Relaxed structures from a DFT study of these cases:
- C in place of one Ir atom in the top plane of the Ir(100) surface
- C in place of one Ir atom 1.8 Å below the Ir(100) surface
- C in place of one Ir atom 3.8 Å below the Ir(100) surface

They can include metastable forms, forms that only their symmetry keeps from distorting, and reference structures, such as a clean host or a free molecule. Many lattices were held, and may come from another functional. Learned potentials proposed many of the starting structures, and made any amorphous part.

A slab (1 C and 47 Ir atoms), relaxed in rev-vdW-DF2 with the first 16 atoms held:
48
Lattice="7.7231 0 0 0 7.7231 0 0 0 23.2" pbc="T T F"
Ir 1.931 0 5.5
Ir 5.792 0 5.5
Ir 0 1.931 5.5
Ir 3.862 1.931 5.5
Ir 1.931 3.862 5.5
Ir 5.792 3.862 5.5
Ir 0 5.792 5.5
Ir 3.862 5.792 5.5
Ir 0 0 7.431
Ir 3.862 0 7.431
Ir 1.931 1.931 7.431
Ir 5.792 1.931 7.431
Ir 0 3.862 7.431
Ir 3.862 3.862 7.431
Ir 1.931 5.792 7.431
Ir 5.792 5.792 7.431
Ir 5.792 3.862 9.347
Ir 5.792 7.721 9.347
Ir 3.871 1.929 9.357
Ir 7.714 1.929 9.358
Ir 1.931 3.871 9.358
Ir 3.868 5.795 9.351
Ir 7.717 5.795 9.351
Ir 1.931 7.721 9.361
Ir 0.002 0.002 11.291
Ir 3.861 0.002 11.291
Ir 1.931 1.928 11.308
Ir 5.792 1.936 11.278
Ir 0.015 3.865 11.301
Ir 3.847 3.865 11.302
Ir 1.931 5.802 11.292
Ir 5.792 5.785 11.291
Ir 1.931 0.03 13.24
Ir 5.793 0.024 13.2
Ir 0.015 1.915 13.241
Ir 3.846 1.915 13.241
Ir 1.931 3.833 13.193
Ir 5.792 3.849 13.209
Ir 3.866 5.801 13.201
Ir 7.719 5.801 13.201
Ir 5.792 1.93 15.04
Ir 5.793 5.781 15.039
Ir 3.91 7.696 15.038
Ir 7.674 7.696 15.038
Ir 3.881 3.851 15.108
Ir 7.704 3.85 15.109
Ir 1.931 5.959 15.164
C 1.931 3.978 15.406

A slab (1 C and 47 Ir atoms), relaxed in rev-vdW-DF2 with the first 16 atoms held:
48
Lattice="7.7231 0 0 0 7.7231 0 0 0 23.2" pbc="T T F"
Ir 1.931 0 5.5
Ir 5.792 0 5.5
Ir 0 1.931 5.5
Ir 3.862 1.931 5.5
Ir 1.931 3.862 5.5
Ir 5.792 3.862 5.5
Ir 0 5.792 5.5
Ir 3.862 5.792 5.5
Ir 0 0 7.431
Ir 3.862 0 7.431
Ir 1.931 1.931 7.431
Ir 5.792 1.931 7.431
Ir 0 3.862 7.431
Ir 3.862 3.862 7.431
Ir 1.931 5.792 7.431
Ir 5.792 5.792 7.431
Ir 5.792 0 9.343
Ir -0.001 1.93 9.345
Ir 3.862 1.93 9.345
Ir -0.001 5.793 9.345
Ir 3.862 5.793 9.345
Ir 1.931 0 9.355
Ir 1.931 3.862 9.369
Ir 5.792 3.862 9.355
Ir 0 0 11.274
Ir 3.862 0 11.274
Ir 5.792 1.93 11.274
Ir 1.93 1.956 11.3
Ir 0.025 3.862 11.299
Ir 3.836 3.862 11.3
Ir 1.93 5.767 11.299
Ir 5.792 5.793 11.274
Ir 1.931 0 13.187
Ir 5.792 0.001 13.232
Ir 0.005 1.936 13.185
Ir 3.857 1.936 13.185
Ir 5.792 3.862 13.187
Ir 0.005 5.788 13.184
Ir 3.856 5.788 13.184
Ir 0.001 0.001 15.033
Ir 3.861 0.001 15.033
Ir 5.793 1.932 15.034
Ir 5.792 5.792 15.033
Ir 1.931 1.9 15.06
Ir 3.894 3.862 15.06
Ir 7.691 3.862 15.06
Ir 1.931 5.825 15.06
C 1.931 3.862 15.417

A slab (1 C and 47 Ir atoms), relaxed in rev-vdW-DF2 with the first 16 atoms held:
48
Lattice="7.7231 0 0 0 7.7231 0 0 0 23.2" pbc="T T F"
Ir 1.931 0 5.5
Ir 5.792 0 5.5
Ir 0 1.931 5.5
Ir 3.862 1.931 5.5
Ir 1.931 3.862 5.5
Ir 5.792 3.862 5.5
Ir 0 5.792 5.5
Ir 3.862 5.792 5.5
Ir 0 0 7.431
Ir 3.862 0 7.431
Ir 1.931 1.931 7.431
Ir 5.792 1.931 7.431
Ir 0 3.862 7.431
Ir 3.862 3.862 7.431
Ir 1.931 5.792 7.431
Ir 5.792 5.792 7.431
Ir 1.935 0 9.35
Ir 7.701 1.92 9.33
Ir 1.967 3.862 9.294
Ir 7.701 5.804 9.33
Ir 5.789 0 9.354
Ir 3.884 1.927 9.354
Ir 5.769 3.862 9.371
Ir 3.884 5.796 9.354
Ir 3.896 0 11.296
Ir 7.681 0 11.297
Ir 1.954 1.847 11.297
Ir 5.776 1.943 11.294
C 1.968 3.862 11.321
Ir 7.633 3.862 11.298
Ir 5.777 5.781 11.294
Ir 1.955 5.877 11.297
Ir 1.929 0 13.246
Ir 5.76 3.862 13.219
Ir 5.788 0 13.255
Ir 3.883 1.941 13.251
Ir 7.704 1.919 13.271
Ir 1.974 3.862 13.338
Ir 3.884 5.784 13.251
Ir 7.703 5.805 13.271
Ir 0.007 0.001 15.089
Ir 3.848 0 15.067
Ir 1.927 1.918 15.092
Ir 5.793 1.927 15.091
Ir 3.901 3.862 15.086
Ir 7.691 3.862 15.069
Ir 1.928 5.805 15.092
Ir 5.793 5.797 15.092
